Relaxed structures: Fd-3m MgCu2(110) on R-3m RbSmO2(10-14)

3 cells of MgCu2(110) on 4 of RbSmO2(10-14), with [001] along [1-210]; the film is strained by +4.6% and +2.9% in the plane and −2.2% along its normal. The learned potential PET-MAD placed the film on the substrate, for up to three pairs of terminations. DFT then relaxed up to 6 Å on each side of the interface, with the rest of the substrate held and the rest of the film rigid, and the same atoms of each slab alone.

The interface (60 Cu, 30 Mg, 56 O, 28 Rb and 28 Sm atoms), relaxed in r2SCAN+rVV10:
202
Lattice="7.1441 0 0 0 15.4023 0 0 0 43.2" pbc="T T F"
Rb 0.009 5.52 7.563
Rb 3.581 5.52 7.563
Rb 0.009 13.221 7.563
Rb 3.581 13.221 7.563
O 1.783 0.279 7.815
O 5.355 0.279 7.815
O 1.783 7.98 7.815
O 5.355 7.98 7.815
Sm 3.569 1.642 8.055
Sm 7.141 1.642 8.055
Sm 3.569 9.343 8.055
Sm 7.141 9.343 8.055
O 1.786 3.217 8.16
O 5.358 3.217 8.16
O 1.786 10.918 8.16
O 5.358 10.918 8.16
O 0 1.851 10.211
O 3.572 1.851 10.211
O 0 9.552 10.211
O 3.572 9.552 10.211
Sm 1.784 3.369 10.418
Sm 5.356 3.369 10.418
Rb 1.79 7.115 10.432
Rb 5.362 7.115 10.432
Sm 1.784 11.07 10.418
Sm 5.356 11.07 10.418
Rb 1.79 14.816 10.432
Rb 5.362 14.816 10.432
O -0.001 4.831 10.703
O 3.571 4.831 10.703
O -0.001 12.532 10.703
O 3.571 12.532 10.703
O 1.786 3.377 12.734
O 5.358 3.377 12.734
O 1.786 11.078 12.734
O 5.358 11.078 12.734
Rb 0 1.074 12.973
Rb 3.572 1.074 12.973
Sm 0 4.925 12.973
Sm 3.572 4.925 12.973
Rb 0 8.775 12.973
Rb 3.572 8.775 12.973
Sm 0 12.626 12.973
Sm 3.572 12.626 12.973
O 1.786 6.472 13.213
O 5.358 6.472 13.213
O 1.786 14.173 13.213
O 5.358 14.173 13.213
O 0 5.034 15.346
O 3.572 5.034 15.346
O 0 12.735 15.346
O 3.572 12.735 15.346
Rb 1.786 2.731 15.586
Rb 5.358 2.731 15.586
Sm 1.786 6.581 15.586
Sm 5.358 6.581 15.586
Rb 1.786 10.432 15.586
Rb 5.358 10.432 15.586
Sm 1.786 14.283 15.586
Sm 5.358 14.283 15.586
O 0 0.428 15.825
O 3.572 0.428 15.825
O 0 8.129 15.825
O 3.572 8.129 15.825
O 1.786 6.69 17.959
O 5.358 6.69 17.959
O 1.786 14.392 17.959
O 5.358 14.392 17.959
Sm 0 0.537 18.198
Sm 3.572 0.537 18.198
Rb 0 4.387 18.198
Rb 3.572 4.387 18.198
Sm 0 8.238 18.198
Sm 3.572 8.238 18.198
Rb 0 12.089 18.198
Rb 3.572 12.089 18.198
O 1.786 2.085 18.438
O 5.358 2.085 18.438
O 1.786 9.786 18.438
O 5.358 9.786 18.438
O 0.011 0.639 20.547
O 7.133 8.34 20.546
O 3.582 0.633 20.552
O 3.563 8.334 20.552
Rb 1.819 6.002 20.741
Rb 5.326 13.704 20.742
Sm 1.813 2.156 20.807
Sm 5.359 2.165 20.813
Sm 1.786 9.866 20.813
Sm 5.331 9.857 20.807
Rb 5.336 6.035 20.854
Rb 1.809 13.736 20.854
O 0.012 3.705 21.038
O 7.133 11.406 21.038
O 3.595 3.701 21.127
O 3.55 11.402 21.127
O 1.81 2.196 23.178
O 5.389 2.297 23.184
O 5.335 9.897 23.178
O 1.756 9.998 23.183
Sm 0.058 3.841 23.328
Rb 0.067 7.632 23.278
Sm 7.087 11.542 23.328
Rb 7.079 15.333 23.28
O 1.82 5.332 23.378
O 5.325 13.033 23.378
Sm 3.593 3.824 23.491
Rb 3.511 7.647 23.475
Sm 3.552 11.524 23.492
Rb 3.634 15.348 23.476
O 5.441 5.31 23.74
O 1.704 13.011 23.741
Cu 1.651 1.637 25.136
Cu 5.497 9.337 25.135
Cu 5.563 2.419 25.258
Cu 1.72 5.513 25.328
Cu 1.581 10.119 25.257
Cu 5.426 13.214 25.328
Mg 5.701 5.547 25.773
Mg 1.443 13.248 25.774
Cu 3.62 1.692 26.541
Cu 3.527 9.394 26.54
Mg 6.328 0.329 26.621
Cu 3.433 4.192 26.563
Cu 3.44 6.886 26.595
Mg 0.818 8.029 26.619
Cu 3.713 11.895 26.564
Cu 3.706 14.587 26.597
Mg 0.7 3.276 26.696
Mg 6.445 10.976 26.696
Cu 1.728 0.445 27.377
Cu 5.417 8.146 27.375
Cu 5.362 3.054 27.552
Cu 1.679 5.595 27.637
Cu 1.784 10.756 27.552
Cu 5.469 13.296 27.636
Mg 4.502 5.591 28.752
Mg 2.644 13.292 28.753
Mg 4.428 0.443 28.892
Cu 0.009 1.738 28.861
Mg 2.714 3.007 28.889
Cu 7.09 4.341 28.932
Cu 7.088 6.87 28.86
Mg 2.717 8.145 28.891
Cu 7.137 9.44 28.859
Mg 4.432 10.708 28.888
Cu 0.056 12.043 28.931
Cu 0.058 14.571 28.862
Cu 1.833 0.459 29.925
Cu 5.313 8.16 29.922
Cu 5.336 3.013 29.981
Cu 1.786 5.608 30.012
Cu 1.81 10.715 29.982
Cu 5.36 13.31 30.011
Mg 6.273 0.461 31.201
Cu 3.573 1.744 31.202
Mg 0.872 3.027 31.201
Cu 3.574 4.31 31.201
Mg 6.273 5.595 31.201
Cu 3.573 6.878 31.202
Mg 0.872 8.162 31.201
Cu 3.574 9.444 31.201
Mg 6.273 10.729 31.201
Cu 3.573 12.012 31.202
Mg 0.872 13.296 31.201
Cu 3.574 14.579 31.201
Cu 1.787 0.46 32.413
Cu 5.361 3.027 32.41
Cu 1.787 5.594 32.413
Cu 5.361 8.161 32.41
Cu 1.787 10.728 32.413
Cu 5.361 13.295 32.41
Mg 4.414 0.461 33.481
Mg 2.732 3.027 33.48
Mg 4.414 5.595 33.481
Mg 2.732 8.162 33.48
Mg 4.414 10.729 33.481
Mg 2.732 13.296 33.48
Cu 0 1.742 33.568
Cu -0.001 4.311 33.568
Cu 0 6.876 33.568
Cu -0.001 9.445 33.568
Cu 0 12.01 33.568
Cu -0.001 14.579 33.568
Cu 1.685 0.459 34.883
Cu 5.454 3.025 34.874
Cu 1.685 5.593 34.883
Cu 5.454 8.159 34.874
Cu 1.685 10.727 34.883
Cu 5.454 13.293 34.874
Cu 3.567 1.742 35.697
Cu 3.571 4.31 35.697
Cu 3.567 6.876 35.697
Cu 3.571 9.444 35.697
Cu 3.567 12.011 35.697
Cu 3.571 14.578 35.697
Mg 6.135 0.458 35.802
Mg 0.999 3.025 35.798
Mg 6.135 5.592 35.802
Mg 0.999 8.159 35.798
Mg 6.135 10.726 35.802
Mg 0.999 13.294 35.798

The strained slab of Fd-3m MgCu2(110) alone (60 Cu and 30 Mg atoms), relaxed in r2SCAN+rVV10:
90
Lattice="7.1441 0 0 0 15.4023 0 0 0 24" pbc="T T F"
Cu 1.725 0.405 6.759
Cu 5.426 2.974 6.759
Cu 1.73 5.544 6.76
Cu 5.43 8.114 6.76
Cu 1.726 10.674 6.76
Cu 5.421 13.245 6.758
Mg 6.2 0.407 7.737
Mg 0.951 2.974 7.739
Mg 6.203 5.543 7.741
Mg 0.953 8.11 7.742
Mg 6.199 10.676 7.739
Mg 0.947 13.241 7.743
Cu 3.575 1.692 7.869
Cu 3.577 4.258 7.872
Cu 3.578 6.825 7.873
Cu 3.576 9.391 7.875
Cu 3.573 11.958 7.873
Cu 3.572 14.524 7.871
Cu 1.782 0.409 9.038
Cu 5.369 2.974 9.037
Cu 1.786 5.54 9.04
Cu 5.368 8.103 9.039
Cu 1.781 10.674 9.039
Cu 5.367 13.237 9.037
Mg 4.446 0.406 10.222
Cu 0.003 1.692 10.224
Mg 2.701 2.972 10.227
Cu 0.004 4.259 10.223
Mg 4.448 5.538 10.228
Cu 0.005 6.824 10.225
Mg 2.703 8.105 10.229
Cu 0.002 9.389 10.224
Mg 4.447 10.673 10.228
Cu 0.002 11.954 10.223
Mg 2.7 13.241 10.229
Cu 0.003 14.523 10.222
Cu 1.777 0.404 11.424
Cu 5.369 2.976 11.421
Cu 1.781 5.54 11.424
Cu 5.369 8.107 11.422
Cu 1.779 10.673 11.423
Cu 5.367 13.239 11.421
Mg 6.273 0.406 12.62
Cu 3.573 1.689 12.621
Mg 0.872 2.973 12.62
Cu 3.574 4.256 12.62
Mg 6.273 5.54 12.62
Cu 3.573 6.823 12.621
Mg 0.872 8.107 12.62
Cu 3.574 9.39 12.62
Mg 6.273 10.675 12.62
Cu 3.573 11.957 12.621
Mg 0.872 13.241 12.62
Cu 3.574 14.524 12.62
Cu 1.787 0.405 13.832
Cu 5.361 2.972 13.829
Cu 1.787 5.539 13.832
Cu 5.361 8.106 13.829
Cu 1.787 10.673 13.832
Cu 5.361 13.24 13.829
Mg 4.414 0.406 14.9
Mg 2.732 2.973 14.9
Mg 4.414 5.54 14.9
Mg 2.732 8.107 14.9
Mg 4.414 10.674 14.9
Mg 2.732 13.241 14.9
Cu 0 1.687 14.987
Cu -0.001 4.256 14.987
Cu 0 6.821 14.987
Cu -0.001 9.39 14.987
Cu 0 11.955 14.987
Cu -0.001 14.525 14.987
Cu 1.685 0.404 16.302
Cu 5.454 2.97 16.293
Cu 1.685 5.538 16.302
Cu 5.454 8.104 16.293
Cu 1.685 10.672 16.302
Cu 5.454 13.238 16.293
Cu 3.567 1.687 17.116
Cu 3.571 4.255 17.116
Cu 3.567 6.822 17.116
Cu 3.571 9.389 17.116
Cu 3.567 11.956 17.116
Cu 3.571 14.523 17.116
Mg 6.135 0.403 17.221
Mg 0.999 2.971 17.217
Mg 6.135 5.537 17.221
Mg 0.999 8.105 17.217
Mg 6.135 10.671 17.221
Mg 0.999 13.239 17.217

The interface (60 Cu, 30 Mg, 56 O, 28 Rb and 28 Sm atoms), relaxed in r2SCAN+rVV10:
202
Lattice="7.1441 0 0 0 15.4023 0 0 0 43.2" pbc="T T F"
Rb 0.009 5.52 6.986
Rb 3.581 5.52 6.986
Rb 0.009 13.221 6.986
Rb 3.581 13.221 6.986
O 1.783 0.279 7.237
O 5.355 0.279 7.237
O 1.783 7.98 7.237
O 5.355 7.98 7.237
Sm 3.569 1.642 7.478
Sm 7.141 1.642 7.478
Sm 3.569 9.343 7.478
Sm 7.141 9.343 7.478
O 1.786 3.217 7.582
O 5.358 3.217 7.582
O 1.786 10.918 7.582
O 5.358 10.918 7.582
O 0 1.851 9.634
O 3.572 1.851 9.634
O 0 9.552 9.634
O 3.572 9.552 9.634
Sm 1.784 3.369 9.841
Sm 5.356 3.369 9.841
Sm 1.784 11.07 9.841
Sm 5.356 11.07 9.841
Rb 1.79 7.115 9.855
Rb 5.362 7.115 9.855
Rb 1.79 14.816 9.855
Rb 5.362 14.816 9.855
O -0.001 4.831 10.126
O 3.571 4.831 10.126
O -0.001 12.532 10.126
O 3.571 12.532 10.126
O 1.786 3.377 12.157
O 5.358 3.377 12.157
O 1.786 11.078 12.157
O 5.358 11.078 12.157
Rb 0 1.074 12.396
Rb 3.572 1.074 12.396
Sm 0 4.925 12.396
Sm 3.572 4.925 12.396
Rb 0 8.775 12.396
Rb 3.572 8.775 12.396
Sm 0 12.626 12.396
Sm 3.572 12.626 12.396
O 1.786 6.472 12.636
O 5.358 6.472 12.636
O 1.786 14.173 12.636
O 5.358 14.173 12.636
O 0 5.034 14.769
O 3.572 5.034 14.769
O 0 12.735 14.769
O 3.572 12.735 14.769
Rb 1.786 2.731 15.008
Rb 5.358 2.731 15.008
Sm 1.786 6.581 15.008
Sm 5.358 6.581 15.008
Rb 1.786 10.432 15.008
Rb 5.358 10.432 15.008
Sm 1.786 14.283 15.008
Sm 5.358 14.283 15.008
O 0 0.428 15.248
O 3.572 0.428 15.248
O 0 8.129 15.248
O 3.572 8.129 15.248
O 1.786 6.69 17.381
O 5.358 6.69 17.381
O 1.786 14.392 17.381
O 5.358 14.392 17.381
Sm 0 0.537 17.621
Sm 3.572 0.537 17.621
Rb 0 4.387 17.621
Rb 3.572 4.387 17.621
Sm 0 8.238 17.621
Sm 3.572 8.238 17.621
Rb 0 12.089 17.621
Rb 3.572 12.089 17.621
O 1.786 2.085 17.86
O 5.358 2.085 17.86
O 1.786 9.786 17.86
O 5.358 9.786 17.86
O 0.028 0.634 19.991
O 3.568 0.632 19.984
O 3.568 8.335 19.967
O 7.12 8.339 19.971
Rb 1.818 6.018 20.079
Sm 1.818 2.179 20.217
Sm 1.783 9.867 20.227
Sm 5.325 9.853 20.241
Sm 5.362 2.148 20.253
Rb 5.337 6.064 20.278
Rb 1.798 13.748 20.321
Rb 5.333 13.717 20.257
O 7.117 3.724 20.431
O 3.641 3.72 20.505
O 7.111 11.408 20.522
O 3.557 11.403 20.589
O 1.815 2.356 22.514
O 1.751 9.977 22.498
O 5.391 2.306 22.627
O 1.828 5.335 22.614
O 5.32 9.836 22.645
Sm 0.103 3.92 22.686
Sm 3.527 3.905 22.837
Rb 0.127 7.6 22.76
Sm 7.117 11.435 22.807
Rb 0.085 0.075 22.867
Rb 3.446 7.588 22.948
O 5.312 12.968 22.852
Rb 3.522 0.063 23.029
Sm 3.491 11.44 22.951
O 5.481 5.349 23.29
O 1.668 12.924 23.334
Cu 5.458 2.432 24.624
Cu 5.39 9.292 24.551
Cu 5.382 13.21 24.742
Mg 5.699 5.508 25.291
Mg 1.386 13.209 25.329
Cu 3.538 1.685 26.027
Mg 0.891 2.876 25.962
Cu 3.417 4.21 26.018
Mg 0.879 8.295 26.04
Cu 3.48 9.44 26.029
Mg 6.2 0.322 26.104
Cu 3.416 6.877 26.077
Cu 3.704 11.931 26.082
Cu 3.674 14.554 26.088
Mg 6.309 10.928 26.168
Cu 1.567 5.543 26.832
Cu 5.435 8.168 26.751
Cu 1.716 0.341 26.913
Cu 5.417 3.007 26.899
Cu 1.738 10.799 26.96
Cu 5.502 13.298 27.046
Cu 7.096 4.297 28.206
Mg 4.493 5.564 28.181
Cu 7.074 6.842 28.161
Mg 2.616 13.266 28.231
Cu 7.135 1.707 28.273
Mg 2.668 3.017 28.309
Mg 2.683 8.112 28.32
Cu 7.11 9.433 28.29
Cu 0.03 12.025 28.349
Cu 0.023 14.55 28.32
Mg 4.361 0.449 28.353
Mg 4.376 10.674 28.354
Cu 5.298 8.113 29.333
Cu 1.771 0.446 29.424
Cu 5.312 3.013 29.368
Cu 1.746 5.577 29.37
Cu 1.764 10.687 29.432
Cu 5.308 13.279 29.416
Mg 6.242 0.436 30.635
Cu 3.542 1.719 30.636
Mg 0.841 3.002 30.636
Cu 3.543 4.285 30.635
Mg 6.242 5.57 30.635
Cu 3.542 6.853 30.636
Mg 0.841 8.136 30.636
Cu 3.543 9.419 30.635
Mg 6.242 10.704 30.635
Cu 3.542 11.987 30.636
Mg 0.841 13.27 30.636
Cu 3.543 14.553 30.635
Cu 5.349 3.002 31.799
Cu 5.349 8.136 31.799
Cu 5.349 13.27 31.799
Cu 1.771 0.434 31.859
Cu 1.771 5.568 31.859
Cu 1.771 10.703 31.859
Mg 4.387 0.434 32.956
Cu 7.129 1.707 33.009
Mg 2.668 3.001 32.973
Cu 7.128 4.299 33.009
Mg 4.387 5.568 32.956
Cu 7.129 6.841 33.009
Mg 2.668 8.135 32.973
Cu 7.128 9.433 33.009
Mg 4.387 10.702 32.956
Cu 7.129 11.975 33.009
Mg 2.668 13.269 32.973
Cu 7.128 14.567 33.009
Cu 5.358 3.004 34.152
Cu 5.358 8.138 34.152
Cu 5.358 13.272 34.152
Cu 1.686 0.435 34.337
Cu 1.686 5.569 34.337
Cu 1.686 10.703 34.337
Cu 3.545 1.727 35.255
Mg 0.88 3.001 35.344
Cu 3.547 4.278 35.256
Cu 3.545 6.862 35.255
Mg 0.88 8.135 35.344
Cu 3.547 9.412 35.256
Cu 3.545 11.996 35.255
Mg 0.88 13.269 35.344
Cu 3.547 14.547 35.256
Mg 6.109 0.433 35.385
Mg 6.109 5.567 35.385
Mg 6.109 10.701 35.385
Cu 5.376 2.997 36.431
Cu 5.376 8.131 36.431
Cu 5.376 13.265 36.431

The strained slab of Fd-3m MgCu2(110) alone (60 Cu and 30 Mg atoms), relaxed in r2SCAN+rVV10:
90
Lattice="7.1441 0 0 0 15.4023 0 0 0 25.6" pbc="T T F"
Cu 5.353 2.981 6.973
Cu 5.353 8.115 6.973
Cu 5.353 13.249 6.973
Mg 6.114 0.414 8.002
Mg 0.898 2.981 8.028
Mg 6.114 5.548 8.002
Mg 0.898 8.115 8.028
Mg 6.114 10.682 8.002
Mg 0.898 13.249 8.028
Cu 3.534 1.692 8.156
Cu 3.534 4.27 8.156
Cu 3.534 6.826 8.156
Cu 3.534 9.404 8.156
Cu 3.534 11.96 8.156
Cu 3.534 14.538 8.156
Cu 1.677 0.414 9.084
Cu 1.677 5.548 9.084
Cu 1.677 10.682 9.084
Cu 5.353 2.981 9.238
Cu 5.353 8.115 9.238
Cu 5.353 13.249 9.238
Mg 4.385 0.414 10.447
Cu 7.123 1.69 10.403
Mg 2.65 2.981 10.433
Cu 7.123 4.272 10.403
Mg 4.385 5.548 10.447
Cu 7.123 6.824 10.403
Mg 2.65 8.115 10.433
Cu 7.123 9.406 10.403
Mg 4.385 10.682 10.447
Cu 7.123 11.959 10.403
Mg 2.65 13.249 10.433
Cu 7.123 14.54 10.403
Cu 1.749 0.414 11.586
Cu 5.329 2.981 11.599
Cu 1.749 5.548 11.586
Cu 5.329 8.115 11.599
Cu 1.749 10.682 11.586
Cu 5.329 13.249 11.599
Mg 6.234 0.415 12.808
Cu 3.534 1.698 12.809
Mg 0.834 2.981 12.808
Cu 3.535 4.264 12.808
Mg 6.234 5.549 12.808
Cu 3.534 6.832 12.809
Mg 0.834 8.115 12.808
Cu 3.535 9.398 12.808
Mg 6.234 10.683 12.808
Cu 3.534 11.966 12.809
Mg 0.834 13.249 12.808
Cu 3.535 14.532 12.808
Cu 1.764 0.413 14.032
Cu 5.341 2.981 13.972
Cu 1.764 5.548 14.032
Cu 5.341 8.115 13.972
Cu 1.764 10.682 14.032
Cu 5.341 13.249 13.972
Mg 4.379 0.413 15.128
Mg 2.661 2.98 15.146
Mg 4.379 5.547 15.128
Mg 2.661 8.114 15.146
Mg 4.379 10.681 15.128
Mg 2.661 13.248 15.146
Cu 7.121 1.686 15.182
Cu 7.12 4.278 15.182
Cu 7.121 6.82 15.182
Cu 7.12 9.412 15.182
Cu 7.121 11.954 15.182
Cu 7.12 14.546 15.182
Cu 5.35 2.983 16.325
Cu 5.35 8.117 16.325
Cu 5.35 13.251 16.325
Cu 1.679 0.414 16.51
Cu 1.679 5.548 16.51
Cu 1.679 10.682 16.51
Cu 3.537 1.707 17.428
Cu 3.54 4.258 17.428
Cu 3.537 6.841 17.428
Cu 3.54 9.392 17.428
Cu 3.537 11.975 17.428
Cu 3.54 14.526 17.428
Mg 0.872 2.98 17.517
Mg 0.872 8.114 17.517
Mg 0.872 13.249 17.517
Mg 6.101 0.412 17.558
Mg 6.101 5.546 17.558
Mg 6.101 10.681 17.558
Cu 5.369 2.976 18.603
Cu 5.369 8.11 18.603
Cu 5.369 13.244 18.603

The interface (60 Cu, 30 Mg, 56 O, 28 Rb and 28 Sm atoms), relaxed in r2SCAN+rVV10:
202
Lattice="7.1441 0 0 0 15.4023 0 0 0 43.2" pbc="T T F"
Rb 0.009 5.52 7.216
Rb 3.581 5.52 7.216
Rb 0.009 13.221 7.216
Rb 3.581 13.221 7.216
O 1.783 0.279 7.467
O 5.355 0.279 7.467
O 1.783 7.98 7.467
O 5.355 7.98 7.467
Sm 3.569 1.642 7.708
Sm 7.141 1.642 7.708
Sm 3.569 9.343 7.708
Sm 7.141 9.343 7.708
O 1.786 3.217 7.812
O 5.358 3.217 7.812
O 1.786 10.918 7.812
O 5.358 10.918 7.812
O 0 1.851 9.864
O 3.572 1.851 9.864
O 0 9.552 9.864
O 3.572 9.552 9.864
Sm 1.784 3.369 10.071
Sm 5.356 3.369 10.071
Rb 1.79 7.115 10.085
Rb 5.362 7.115 10.085
Sm 1.784 11.07 10.071
Sm 5.356 11.07 10.071
Rb 1.79 14.816 10.085
Rb 5.362 14.816 10.085
O -0.001 4.831 10.355
O 3.571 4.831 10.355
O -0.001 12.532 10.355
O 3.571 12.532 10.355
O 1.786 3.377 12.386
O 5.358 3.377 12.386
O 1.786 11.078 12.386
O 5.358 11.078 12.386
Rb 0 1.074 12.626
Rb 3.572 1.074 12.626
Sm 0 4.925 12.626
Sm 3.572 4.925 12.626
Rb 0 8.775 12.626
Rb 3.572 8.775 12.626
Sm 0 12.626 12.626
Sm 3.572 12.626 12.626
O 1.786 6.472 12.865
O 5.358 6.472 12.865
O 1.786 14.173 12.865
O 5.358 14.173 12.865
O 0 5.034 14.999
O 3.572 5.034 14.999
O 0 12.735 14.999
O 3.572 12.735 14.999
Rb 1.786 2.731 15.238
Rb 5.358 2.731 15.238
Sm 1.786 6.581 15.238
Sm 5.358 6.581 15.238
Rb 1.786 10.432 15.238
Rb 5.358 10.432 15.238
Sm 1.786 14.283 15.238
Sm 5.358 14.283 15.238
O 0 0.428 15.478
O 3.572 0.428 15.478
O 0 8.129 15.478
O 3.572 8.129 15.478
O 1.786 6.69 17.611
O 5.358 6.69 17.611
O 1.786 14.392 17.611
O 5.358 14.392 17.611
Sm 0 0.537 17.851
Sm 3.572 0.537 17.851
Rb 0 4.387 17.851
Rb 3.572 4.387 17.851
Sm 0 8.238 17.851
Sm 3.572 8.238 17.851
Rb 0 12.089 17.851
Rb 3.572 12.089 17.851
O 1.786 2.085 18.09
O 5.358 2.085 18.09
O 1.786 9.786 18.09
O 5.358 9.786 18.09
O 0.012 0.624 20.21
O 3.591 0.643 20.209
O 3.56 8.325 20.211
O 7.126 8.344 20.209
Sm 5.399 2.171 20.447
Sm 5.317 9.872 20.447
Sm 1.79 2.181 20.483
Rb 5.416 6.01 20.515
Rb 1.77 6.074 20.474
Sm 1.783 9.882 20.483
Rb 5.301 13.711 20.515
Rb 1.803 13.775 20.474
O 0.036 3.728 20.813
O 3.59 3.766 20.765
O 3.536 11.429 20.813
O 7.126 11.467 20.765
O 1.832 2.237 22.745
O 5.378 2.205 22.741
O 1.741 9.938 22.745
O 5.339 9.906 22.741
Sm 3.691 3.715 23.047
Sm 7.027 11.416 23.047
Rb 3.633 0.104 23.18
Sm 0.005 3.64 23.241
Rb 3.669 7.518 23.161
Rb 7.085 7.805 23.18
Sm 3.568 11.341 23.241
Rb 7.048 15.219 23.161
O 5.433 5.202 23.264
O 5.285 12.903 23.264
O 1.855 4.887 24.198
O 1.719 12.588 24.198
Cu 5.387 5.069 25.536
Cu 5.332 12.77 25.536
Mg 1.055 6.066 25.727
Mg 2.519 13.767 25.727
Cu 5.259 2.435 25.788
Cu 5.46 10.136 25.789
Mg 2.522 3.719 25.864
Mg 1.052 11.42 25.864
Mg 0.749 1.174 26.042
Cu 5.409 7.605 26.007
Mg 2.826 8.876 26.042
Cu 5.31 15.306 26.007
Cu 3.39 1.158 26.719
Cu 0.184 8.859 26.72
Cu 7.073 3.686 26.803
Cu 3.646 11.387 26.802
Cu 3.612 6.256 26.861
Cu 7.107 13.957 26.862
Mg 4.471 3.744 28.048
Mg 6.247 11.445 28.047
Cu 1.746 2.425 28.13
Cu 1.775 4.964 28.104
Mg 6.282 6.192 28.059
Cu 1.787 7.495 28.067
Cu 1.829 10.127 28.13
Cu 1.8 12.665 28.104
Mg 4.437 13.893 28.059
Cu 1.788 15.196 28.067
Mg 6.087 1.146 28.215
Mg 4.632 8.847 28.215
Cu 3.537 1.111 29.243
Cu 0.038 8.812 29.244
Cu 7.114 3.692 29.267
Cu 3.568 6.246 29.286
Cu 3.606 11.393 29.266
Cu 0.008 13.947 29.287
Mg 0.915 1.114 30.483
Cu 5.359 2.397 30.484
Mg 2.659 3.68 30.483
Cu 5.36 4.963 30.483
Mg 0.915 6.248 30.483
Cu 5.359 7.531 30.484
Mg 2.659 8.814 30.483
Cu 5.36 10.097 30.483
Mg 0.915 11.382 30.483
Cu 5.359 12.665 30.484
Mg 2.659 13.948 30.483
Cu 5.36 15.232 30.483
Cu 3.571 1.112 31.667
Cu 0.004 3.68 31.669
Cu 3.571 6.246 31.667
Cu 0.004 8.814 31.669
Cu 3.571 11.38 31.667
Cu 0.004 13.948 31.669
Mg 6.228 1.112 32.846
Mg 4.49 3.679 32.845
Mg 6.228 6.246 32.846
Mg 4.49 8.813 32.845
Mg 6.228 11.38 32.846
Mg 4.49 13.948 32.845
Cu 1.789 2.397 32.856
Cu 1.787 4.967 32.856
Cu 1.789 7.531 32.856
Cu 1.787 10.101 32.856
Cu 1.789 12.665 32.856
Cu 1.787 15.235 32.856
Cu 3.562 1.115 34.041
Cu 0.017 3.681 34.043
Cu 3.562 6.249 34.041
Cu 0.017 8.815 34.043
Cu 3.562 11.384 34.041
Cu 0.017 13.949 34.043
Cu 5.36 2.398 35.205
Cu 5.36 4.963 35.207
Cu 5.36 7.532 35.205
Cu 5.36 10.097 35.207
Cu 5.36 12.666 35.205
Cu 5.36 15.232 35.207
Mg 0.852 1.112 35.306
Mg 2.718 3.679 35.305
Mg 0.852 6.246 35.306
Mg 2.718 8.813 35.305
Mg 0.852 11.38 35.306
Mg 2.718 13.947 35.305
Cu 3.509 1.111 36.327
Cu 0.062 3.677 36.331
Cu 3.509 6.245 36.327
Cu 0.062 8.811 36.331
Cu 3.509 11.379 36.327
Cu 0.062 13.945 36.331

The strained slab of Fd-3m MgCu2(110) alone (60 Cu and 30 Mg atoms), relaxed in r2SCAN+rVV10:
90
Lattice="7.1441 0 0 0 15.4023 0 0 0 24" pbc="T T F"
Mg 0.79 1.036 6.684
Mg 2.786 3.604 6.683
Mg 0.79 6.172 6.683
Mg 2.786 8.74 6.684
Mg 0.789 11.306 6.683
Mg 2.787 13.872 6.683
Cu 5.36 2.321 6.819
Cu 5.36 4.888 6.819
Cu 5.36 7.456 6.819
Cu 5.36 10.023 6.821
Cu 5.36 12.59 6.823
Cu 5.361 15.156 6.821
Cu 3.477 1.037 7.665
Cu 0.099 3.604 7.665
Cu 3.477 6.172 7.664
Cu 0.099 8.74 7.666
Cu 3.476 11.306 7.666
Cu 0.099 13.872 7.668
Mg 6.207 1.039 9.044
Cu 1.789 2.32 8.97
Mg 4.513 3.605 9.043
Cu 1.788 4.888 8.969
Mg 6.207 6.171 9.043
Cu 1.788 7.457 8.97
Mg 4.514 8.738 9.044
Cu 1.788 10.024 8.971
Mg 6.207 11.306 9.044
Cu 1.788 12.589 8.971
Mg 4.513 13.874 9.044
Cu 1.789 15.155 8.97
Cu 3.569 1.037 10.153
Cu 0.009 3.604 10.154
Cu 3.569 6.172 10.152
Cu 0.009 8.74 10.154
Cu 3.57 11.307 10.152
Cu 0.008 13.872 10.154
Mg 0.916 1.039 11.383
Cu 5.36 2.322 11.384
Mg 2.66 3.605 11.384
Cu 5.362 4.888 11.383
Mg 0.916 6.173 11.383
Cu 5.36 7.456 11.384
Mg 2.66 8.739 11.384
Cu 5.362 10.022 11.383
Mg 0.916 11.307 11.383
Cu 5.36 12.59 11.384
Mg 2.66 13.873 11.384
Cu 5.362 15.156 11.383
Cu 3.573 1.037 12.568
Cu 0.005 3.605 12.57
Cu 3.573 6.171 12.568
Cu 0.005 8.739 12.57
Cu 3.573 11.305 12.568
Cu 0.005 13.873 12.57
Mg 6.229 1.037 13.746
Mg 4.491 3.604 13.746
Mg 6.229 6.171 13.746
Mg 4.491 8.738 13.746
Mg 6.229 11.305 13.746
Mg 4.491 13.873 13.746
Cu 1.79 2.322 13.757
Cu 1.788 4.892 13.757
Cu 1.79 7.456 13.757
Cu 1.788 10.026 13.757
Cu 1.79 12.59 13.757
Cu 1.788 15.16 13.757
Cu 3.563 1.04 14.942
Cu 0.019 3.606 14.943
Cu 3.563 6.174 14.942
Cu 0.019 8.74 14.943
Cu 3.563 11.309 14.942
Cu 0.019 13.874 14.943
Cu 5.361 2.323 16.106
Cu 5.361 4.888 16.108
Cu 5.361 7.457 16.106
Cu 5.361 10.022 16.108
Cu 5.361 12.591 16.106
Cu 5.361 15.156 16.108
Mg 0.853 1.037 16.207
Mg 2.72 3.604 16.206
Mg 0.853 6.171 16.207
Mg 2.72 8.738 16.206
Mg 0.853 11.305 16.207
Mg 2.72 13.872 16.206
Cu 3.51 1.036 17.228
Cu 0.063 3.602 17.232
Cu 3.51 6.17 17.228
Cu 0.063 8.736 17.232
Cu 3.51 11.304 17.228
Cu 0.063 13.87 17.232
